Relaxed structures: amorphous Ge34Sb20Se46

A learned potential made each cell by melting and quenching, and DFT then relaxed it at 0 K.

A cell of the glass, with its volume free (Ge34Sb20Se46), relaxed in r2SCAN+rVV10:
100
Lattice="14.1684 0 0 0 14.1684 0 0 0 14.1684" pbc="T T T"
Sb 7.647 7.496 0.305
Se 13.734 1.069 0.647
Ge 5.432 5.962 0.63
Ge 1.594 13.606 0.586
Ge 0.453 11.316 0.663
Ge 11.575 0.07 0.908
Se 11.169 9.422 0.864
Se 9.79 1.605 1.232
Sb 3.965 8.085 1.204
Sb 0.993 6.17 1.295
Sb 12.865 4.181 1.605
Se 3.077 2.936 1.83
Se 8.312 11.092 1.913
Se 10.706 5.562 2.079
Ge 13.012 8.285 2.215
Se 4.162 11.274 2.266
Se 6.812 2.991 2.485
Ge 4.862 4.425 2.477
Ge 4.383 13.747 2.472
Se 0.309 10.199 2.716
Ge 10.492 10.792 3.087
Se 11.585 13.24 3.059
Ge 5.278 7.932 3.532
Se 7.582 7.1 3.75
Sb 0.185 13.367 3.738
Se 6.67 13.83 3.744
Ge 7.279 11.432 3.99
Ge 5.143 10.299 4.228
Ge 11.376 6.178 4.279
Se 11.722 8.504 4.301
Sb 13.725 1.927 4.451
Se 2.973 13.416 4.56
Sb 4.108 5.803 4.688
Ge 7.263 3.037 4.82
Se 13.53 5.355 4.824
Se 9.467 2.182 4.96
Sb 2.068 3.16 5.179
Ge 6.715 5.431 5.244
Se 1.612 8.368 5.29
Ge 6.009 1.064 5.746
Se 8.849 11.357 5.774
Ge 3.469 1.041 6.077
Ge 0.372 12.064 6.119
Se 10.071 5.735 6.15
Ge 2.116 10.324 6.531
Se 11.255 14.068 6.516
Sb 4.54 11.428 6.553
Se 12.635 10.769 6.839
Sb 8.347 8.997 6.876
Ge 12.365 4.98 7.054
Ge 9.338 1.258 7.17
Sb 13.39 2.054 7.311
Se 7.252 0.035 7.507
Ge 1.524 7.181 7.522
Se 1.286 3.721 7.58
Ge 6.462 5.877 7.598
Ge 0.638 13.983 7.728
Ge 5.86 9.44 7.836
Se 4.642 7.366 7.931
Se 5.526 3.776 8.222
Se 13.054 7.247 8.168
Ge 11.891 12.515 8.223
Se 2.94 0.213 8.29
Se 1.871 9.386 8.691
Se 8.229 6.475 9.046
Sb 9.635 2.999 9.141
Se 9.953 12.07 9.437
Sb 9.638 9.476 9.459
Se 13.574 13.305 9.726
Se 13.071 4.033 9.975
Ge 7.125 3.554 10.072
Ge 5.746 9.887 10.274
Ge 13.492 6.328 10.35
Sb 7.351 13.688 10.749
Se 5.668 1.609 10.905
Se 4.422 11.837 10.873
Ge 6.661 6.002 11.021
Se 1.584 6.645 11.145
Sb 1.56 11.21 11.17
Sb 9.827 1.062 11.255
Se 7.91 10.216 11.276
Se 12.667 10.044 11.477
Se 4.739 8.243 11.664
Sb 13.4 2.443 12.096
Sb 12.167 7.566 12.347
Se 1.722 13.533 12.277
Se 1.81 2.734 12.352
Se 8.659 6.371 12.415
Se 4.58 4.719 12.933
Ge 0.57 7.488 13.145
Se 11.055 12.83 13.229
Sb 8.769 2.824 13.302
Se 12.121 4.398 13.289
Se 1.79 9.729 13.439
Ge 4.844 11.801 13.445
Se 7.037 13.253 13.369
Sb 6.027 1.618 13.536
Ge 5.704 9.294 13.667
Ge 12.44 10.966 13.699
Ge 2.429 4.274 14.061

A cell of the glass, with its volume free (Ge34Sb20Se46), relaxed in r2SCAN+rVV10:
100
Lattice="14.1198 0 0 0 14.1198 0 0 0 14.1198" pbc="T T T"
Se 12.527 0.209 0.226
Sb 2.557 7.919 0.195
Ge 4.726 13.234 0.509
Se 6.593 6.116 0.931
Se 1.882 1.729 0.964
Se 5.916 2.515 1.112
Se 9.58 3.385 1.263
Sb 8.69 8.169 1.329
Ge 7.044 13.338 1.454
Se 11.158 9.492 1.715
Ge 0.88 5.262 1.892
Ge 10.252 11.685 1.944
Ge 3.057 14.097 2.084
Ge 13.211 13.759 2.459
Se 13.286 6.838 2.623
Se 7.981 11.429 2.625
Ge 7.682 4.541 2.673
Se 3.99 7.743 2.653
Se 1.24 10.282 2.657
Ge 9.672 1.343 2.845
Ge 0.928 2.9 2.837
Ge 1.291 12.658 2.978
Sb 6.817 1.244 3.187
Se 9.42 6.202 3.525
Se 13.127 1.724 3.647
Ge 2.614 5.934 3.578
Ge 11.348 4.552 3.699
Se 11.51 12.626 3.732
Se 4.329 4.317 3.881
Se 4.844 11.241 3.909
Ge 3.112 9.635 3.97
Ge 2.721 2.647 4.512
Sb 3.955 0.305 4.608
Se 9.837 2.78 4.92
Ge 13.422 7.084 5.017
Se 12.415 9.263 5.06
Se 1.645 13.175 5.243
Ge 1.648 6.825 5.726
Sb 9.271 8.137 5.71
Se 6.576 8.389 5.832
Sb 6.8 11.067 5.769
Se 12.082 5.386 5.937
Se 2.575 8.995 6.177
Se 7.647 0.113 6.279
Se 7.609 4.655 6.593
Sb 10.309 13.422 6.758
Sb 11.452 1.964 6.94
Ge 2.39 3.094 6.894
Se 4.603 5.845 7.147
Ge 11.99 10.067 7.265
Se 12.921 12.255 7.28
Ge 9.091 6.214 7.649
Ge 2.244 5.453 7.741
Se 9.629 10.019 7.654
Se 1.058 1.319 7.78
Se 4.436 2.304 7.927
Se 5.684 11.566 8.102
Ge 5.444 8.049 8.16
Ge 7.321 13.346 8.437
Sb 9.301 2.739 8.72
Ge 6.199 4.641 8.693
Se 2.1 11.578 8.739
Se 13.129 4.626 8.95
Se 13.122 9.047 9.056
Se 7.499 7.145 9.301
Ge 2.823 1.232 9.435
Sb 9.716 12.749 9.512
Sb 10.626 5.07 9.718
Sb 13.83 11.514 9.826
Se 12.735 0.93 9.946
Se 6.515 0.845 9.952
Sb 1.54 6.789 10.014
Ge 2.777 9.56 10.084
Ge 13.711 3.012 10.639
Ge 3.314 13.061 10.615
Sb 10.284 1.165 10.885
Se 1.963 2.89 11.025
Sb 4.059 5.948 11.144
Sb 4.881 10.68 11.423
Ge 9.351 9.848 11.479
Ge 6.689 13.238 11.703
Se 1.04 9.677 11.898
Se 7.559 3.571 11.988
Se 1.345 13.439 11.987
Se 11.112 8.024 12.08
Se 11.315 11.467 12.372
Se 4.809 0.431 12.654
Se 12.897 3.754 12.744
Sb 0.067 6.042 12.71
Sb 7.68 6.102 12.687
Se 4.666 8.028 12.651
Se 7.89 9.689 13.379
Ge 8.321 14.01 13.521
Sb 2.63 5.121 13.616
Ge 12.476 9.545 13.637
Ge 1.286 11.594 13.555
Sb 10.299 6.317 13.897
Se 3.854 11.086 13.871
Ge 7.936 2.313 13.953
Ge 10.554 13.044 14.041

A cell of the glass, with its volume free (Ge34Sb20Se46), relaxed in r2SCAN+rVV10:
100
Lattice="14.1559 0 0 0 14.1559 0 0 0 14.1559" pbc="T T T"
Se 1.884 9.944 0.146
Ge 9.83 4.45 0.458
Se 10.557 12.869 0.496
Ge 12.238 0.603 0.594
Ge 3.31 13.287 0.64
Ge 2.19 1.357 1.002
Se 14.13 6.7 1.045
Ge 9.913 6.864 1.162
Se 3.75 3.056 1.588
Se 7.728 7.647 1.691
Sb 8.434 10.18 1.772
Sb 8.4 1.094 1.89
Se 5.045 10.153 1.926
Se 5.373 13.679 1.998
Se 10.359 2.796 2.125
Sb 11.409 10.045 2.228
Se 13.665 3.621 2.355
Sb 0.926 9.713 2.616
Ge 1.36 5.336 2.695
Ge 0.509 1.473 2.931
Se 12.832 14.147 2.941
Se 11.279 7.512 2.994
Sb 3.55 8.377 3.029
Sb 1.971 12.332 3.065
Se 7.012 2.808 3.303
Sb 4.718 1.641 3.542
Ge 4.597 11.748 3.74
Ge 12.137 4.669 4.134
Sb 6.166 6.306 4.198
Se 8.253 10.29 4.345
Sb 9.237 14.022 4.516
Se 0.05 6.14 4.894
Ge 7.007 12.361 4.856
Se 1.533 1.502 5.135
Se 4.484 4.398 5.085
Se 8.388 5.573 5.336
Se 3.752 9.403 5.411
Se 0.299 9.819 5.64
Sb 0.687 12.429 5.686
Ge 11.99 9.408 5.775
Se 11.963 2.875 5.892
Sb 8.564 2.158 6.061
Ge 9.308 7.623 6.241
Sb 6.023 8.366 6.246
Sb 11.631 13.868 6.219
Ge 0.009 2.624 6.678
Ge 0.921 4.951 6.784
Se 6.171 1.343 7.051
Ge 3.396 4.972 7.104
Se 11.062 11.351 7.132
Se 7.046 11.746 7.208
Se 2.574 12.185 7.458
Se 10.725 6.234 7.648
Ge 12.374 7.978 7.956
Ge 4.723 6.848 8.066
Sb 9.879 0.811 8.279
Se 0.106 0.934 8.431
Ge 7.419 13.776 8.38
Ge 14.025 6.173 8.614
Se 2.844 8.257 8.64
Ge 1.182 10.497 8.564
Se 3.469 3.135 8.716
Ge 6.003 3.374 8.75
Ge 12.824 11.317 8.923
Se 8.184 8.17 9.432
Se 13.123 4.325 9.916
Se 11.912 9.307 9.946
Se 5.292 10.952 9.86
Se 9.079 4.231 9.983
Ge 1.712 6.68 10.1
Ge 5.312 6.183 10.35
Sb 12.537 1.298 10.393
Ge 6.025 13.616 10.518
Sb 2.501 13.818 10.594
Se 11.753 12.872 10.658
Ge 7.207 9.873 10.779
Se 6.024 2.091 10.97
Se 1.64 11.361 10.951
Sb 11.214 5.63 11.098
Se 9.026 11.314 11.135
Sb 3.268 4.694 11.184
Sb 7.728 6.476 11.406
Ge 8.178 2.819 11.723
Se 0.408 7.904 11.674
Ge 4.307 8.158 11.72
Ge 0.455 0.541 12.039
Ge 3.933 10.819 12.002
Se 9.515 0.972 12.311
Sb 7.771 13.15 12.539
Ge 4.291 13.338 12.504
Se 6.513 8.837 12.804
Ge 12.023 11.776 13.006
Se 11.573 3.991 13.069
Se 10.493 7.947 13.263
Se 1.042 2.455 13.361
Se 3.607 6.483 13.549
Se 7.622 4.05 13.722
Ge 1.54 7.674 13.746
Se 14.035 13.063 13.752
Ge 12.506 9.27 13.903

A cell of the glass, with its volume free (Ge34Sb20Se46), relaxed in r2SCAN+rVV10:
100
Lattice="14.1598 0 0 0 14.1598 0 0 0 14.1598" pbc="T T T"
Se 1.142 8.169 0.043
Sb 0.077 11.295 0.122
Ge 10.846 6.751 0.276
Sb 0.621 5.412 0.43
Ge 8.87 13.074 0.36
Se 10.835 11.614 0.746
Ge 8.198 1.372 1.014
Se 10.351 2.881 1.009
Se 13.908 2.891 1.333
Sb 9.273 5.154 1.733
Ge 5.343 5.611 1.682
Se 12.086 8.27 1.65
Sb 2.376 0.693 1.88
Se 4.604 7.965 1.949
Se 7.436 12.064 2.018
Se 3.082 4.649 2.209
Ge 13.458 6.521 2.513
Se 5.846 1.89 2.821
Sb 4.342 12.987 3.024
Se 0.255 13.878 2.963
Se 2.784 10.9 3.154
Se 10.609 13.784 3.226
Se 8.325 8.448 3.331
Ge 12.658 3.014 3.476
Se 1.021 7.794 3.705
Se 11.911 5.325 3.83
Ge 8.372 13.306 3.819
Se 6.279 5.28 3.926
Ge 3.354 6.59 3.855
Sb 3.508 2.362 4.047
Se 13.055 10.846 4.376
Ge 7.293 1.218 4.628
Se 0.697 3.461 4.684
Sb 1.127 12.136 4.728
Sb 9.802 10.046 4.778
Ge 11.074 1.356 4.934
Se 9.022 2.786 4.937
Ge 7.112 7.29 4.962
Se 3.757 14.055 5.42
Se 8.201 11.851 5.706
Se 5.348 8.72 5.764
Sb 1.064 7.154 6.319
Sb 4.7 4.295 6.428
Se 8.479 6.349 6.614
Ge 13.244 9.99 6.618
Sb 6.067 0.071 6.782
Se 12.584 7.604 6.755
Ge 0.158 2.799 6.877
Se 1.457 9.623 7
Ge 10.026 8.904 7.27
Se 0.573 0.492 7.353
Se 12.12 3.511 7.358
Sb 11.369 13.729 7.569
Ge 4.682 2.083 7.915
Ge 7.115 4.599 7.867
Ge 5.768 8.338 8.079
Se 8.929 0.389 8.219
Se 1.71 3.899 8.29
Sb 11.57 10.954 8.497
Ge 2.596 0.882 8.679
Se 5.143 6.074 8.711
Se 3.013 12.586 8.808
Sb 8.037 9.537 9.049
Se 3.979 9.416 9.291
Ge 12.93 8.06 9.467
Ge 12.306 2.913 9.686
Se 11.085 6.486 9.733
Ge 12.281 0.433 9.96
Se 5.257 2.905 10.096
Ge 0.254 4.244 10.193
Sb 1.015 11.333 10.233
Se 0.592 6.603 10.313
Ge 9.006 1.478 10.361
Sb 5.267 12.898 10.392
Se 10.173 3.602 10.488
Ge 9.231 7.624 10.639
Se 7.802 5.712 11.002
Ge 5.75 7.267 11.038
Ge 5.645 10.095 10.997
Sb 9.569 11.919 10.955
Ge 2.024 1.06 11.067
Ge 0.116 13.701 11.054
Ge 6.669 1.202 11.157
Sb 10.611 0.201 11.994
Se 1.491 3.205 12.01
Se 13.071 9.994 12.283
Se 4.075 6.214 12.559
Ge 2.242 11.614 12.654
Se 7.592 12.071 12.678
Sb 3.743 13.864 12.676
Ge 10.772 10.493 12.846
Ge 9.599 8.304 12.975
Se 12.49 5.51 13.116
Se 4.201 10.219 13.223
Se 6.793 2.298 13.379
Se 13.704 13.702 13.385
Ge 12.291 2.957 13.513
Sb 7.223 5.352 13.74
Ge 3.426 8.028 13.928
Se 7.423 8.079 13.926

A cell of the glass, with its volume free (Ge34Sb20Se46), relaxed in r2SCAN+rVV10:
100
Lattice="14.1061 0 0 0 14.1061 0 0 0 14.1061" pbc="T T T"
Sb 0.102 0.509 0.242
Se 2.316 4.087 0.274
Ge 8.151 6.504 0.271
Ge 4.023 2.48 0.537
Se 9.304 3.188 0.461
Sb 4.785 12.73 0.525
Se 9.342 8.782 0.702
Ge 12.519 11.165 0.839
Se 6.119 3.442 1.013
Sb 1.026 11.74 0.961
Ge 8.446 11.913 1.109
Se 12.809 8.786 1.303
Se 7.021 13.912 1.326
Sb 1.189 7.117 1.805
Ge 7.089 9.68 1.842
Se 6.229 7.09 1.933
Se 3.192 1.085 2.299
Sb 3.399 5.325 2.286
Ge 9.763 1.483 2.416
Se 4.453 10.807 2.394
Sb 10.771 12.492 2.497
Ge 10.864 8.441 2.615
Se 11.967 2.472 2.887
Sb 10.168 5.88 2.907
Ge 1.016 11.076 3.573
Sb 12.988 0.169 3.713
Ge 2.691 3.053 3.662
Ge 7.799 6.93 3.759
Ge 1.351 8.655 4.022
Se 8.399 2.535 4.342
Se 7.869 9.303 4.295
Sb 10.6 10.364 4.474
Ge 4.559 11.961 4.542
Ge 5.903 0.081 4.576
Sb 13.746 5.482 4.679
Se 0.81 2.246 4.906
Se 13.161 11.409 4.875
Se 8.014 12.909 4.892
Se 2.26 12.592 4.952
Se 13.34 8.01 5.051
Se 4.301 3.21 5.505
Sb 11.014 4.856 5.458
Ge 4.544 5.749 5.488
Se 7.012 5.7 5.619
Ge 9.158 0.724 5.669
Ge 11.578 0.399 6.041
Ge 2.615 8.682 6.162
Sb 5.036 9.883 6.263
Sb 10.588 7.359 6.837
Ge 2.146 2.827 6.961
Se 5.077 0.083 7.06
Se 0.715 5.025 7.149
Se 11.555 12.498 7.34
Se 12.019 2.348 7.446
Se 1.334 10.232 7.705
Ge 2.166 6.867 7.835
Se 7.643 11.228 7.787
Se 8.56 0.987 8.084
Se 4.198 5.562 8.057
Se 0.984 13.948 8.232
Ge 3.66 11.029 8.343
Ge 6.855 13.382 8.33
Se 9.132 6.105 8.67
Se 12.524 7.334 8.653
Sb 5.958 7.657 8.79
Ge 3.382 1.967 9.288
Ge 3.076 13.338 9.463
Sb 10.4 13.309 9.474
Ge 11.911 1.356 9.623
Ge 1.694 8.61 9.642
Se 10.059 9.724 9.718
Ge 7.631 9.772 9.782
Ge 10.566 7.414 10.025
Ge 0.164 0.951 10.172
Sb 4.161 9.285 10.409
Se 1.484 2.864 10.639
Se 6.274 13.506 10.65
Se 10.417 2.761 10.925
Se 7.142 3.846 10.863
Se 12.662 11.954 10.906
Ge 6.241 6.103 11.005
Ge 4.779 3.26 11.074
Sb 12.832 4.989 11.194
Ge 7.267 11.512 11.565
Se 2.301 12.155 11.566
Se 4.195 5.416 11.996
Se 0.862 6.296 11.965
Sb 0.216 8.789 11.965
Ge 0.314 13.413 11.959
Se 11.014 6.604 12.172
Se 7.372 7.691 12.348
Sb 11.276 10.492 12.622
Se 4.384 1.262 12.678
Se 9.228 12.367 12.804
Ge 11.132 2.472 13.2
Se 5.794 10.725 13.278
Ge 7.225 1.959 13.486
Se 12.961 3.896 13.57
Se 11.671 0.246 13.785
Sb 2.267 9.109 14.009

A cell of the glass, with its volume free (Ge34Sb20Se46), relaxed in r2SCAN+rVV10:
100
Lattice="14.1503 0 0 0 14.1503 0 0 0 14.1503" pbc="T T T"
Se 6.321 6.437 0.026
Se 5.6 13.069 0.108
Se 11.443 0.85 0.228
Se 0.837 2.496 0.577
Se 8.566 9.512 0.626
Sb 9.061 13.763 0.581
Se 1.881 12.583 0.684
Ge 2.283 4.438 0.762
Se 13.204 10.02 0.93
Sb 5.347 1.36 1.002
Ge 13.61 12.358 1.02
Sb 9.393 3.527 1.075
Se 12.788 5.414 1.332
Ge 0.805 6.441 1.314
Se 4.341 9.733 1.428
Ge 9.624 7.536 1.542
Ge 7.932 5.722 1.697
Se 4.127 4.118 2.285
Sb 6.127 11.611 2.265
Se 9.867 11.982 2.345
Sb 7.956 1.498 2.514
Ge 1.281 1.352 2.643
Ge 2.333 10.875 2.692
Ge 3.703 0.617 3.006
Ge 13.619 13.861 3.024
Sb 1.522 7.768 3.485
Ge 10.762 7.569 3.773
Se 4.125 12.497 3.821
Sb 13.101 9.056 3.949
Sb 11.614 1.152 4.034
Se 10.306 5.168 4.04
Ge 7.612 6.107 4.175
Sb 0.617 3.421 4.27
Se 5.067 7.156 4.296
Ge 10.136 13.125 4.43
Ge 3.265 3.671 4.498
Se 6.963 10.156 4.751
Se 0.462 12.786 4.905
Se 4.25 1.593 5.095
Se 8.079 13.716 5.457
Se 6.905 4.248 5.599
Ge 4.742 5.236 5.677
Sb 8.992 7.93 5.828
Se 11.398 11.586 5.762
Ge 0.153 6.639 5.993
Ge 5.495 8.868 6.004
Se 3.28 9.705 6.329
Sb 13.057 0.236 6.412
Sb 11.733 4.735 6.387
Se 13.353 8.89 6.51
Se 0.501 2.288 6.578
Ge 9.714 10.28 6.935
Ge 2.205 7.621 7.104
Se 10.556 2.498 7.224
Ge 8.217 12.186 7.316
Se 3.843 5.955 7.742
Se 10.382 6.493 7.652
Se 7.051 1.623 8.032
Se 6.58 8.34 8.076
Se 14.066 5.068 8.297
Se 6.099 12.215 8.393
Se 3.295 1.93 8.467
Se 9.771 13.477 8.843
Sb 8.837 3.342 8.976
Se 10.432 9.658 9.152
Ge 4.969 9.73 9.336
Se 1.586 8.388 9.426
Se 13.337 11.864 9.489
Ge 5.361 2.264 9.564
Se 12.966 1.356 9.864
Sb 13.382 6.889 9.921
Ge 11.01 11.764 9.955
Se 5.751 4.536 10.123
Ge 7.329 13.51 10.242
Sb 1.897 2.884 10.387
Se 11.271 4.867 10.433
Ge 3.729 7.511 10.381
Ge 3.46 4.997 10.809
Ge 13.812 13.62 11.019
Se 2.051 13.229 11.162
Sb 9.426 1.63 11.332
Se 8.898 7.515 11.338
Se 5.434 0.98 11.552
Ge 6.209 9.849 11.59
Sb 11.994 2.77 11.911
Se 7.704 11.613 11.879
Se 0.42 5.714 11.967
Ge 9.824 5.54 12.309
Se 10.827 11.714 12.383
Sb 13.814 9.833 12.486
Ge 3.256 1.72 12.623
Ge 1.942 11.378 12.722
Sb 7.951 3.63 12.764
Se 3.404 7.87 12.877
Se 3.958 4.257 13.147
Ge 7.427 8.244 13.085
Ge 4.158 10.207 13.133
Ge 12.525 13.215 13.132
Ge 0.979 7.625 13.276
Sb 11.498 6.994 13.864
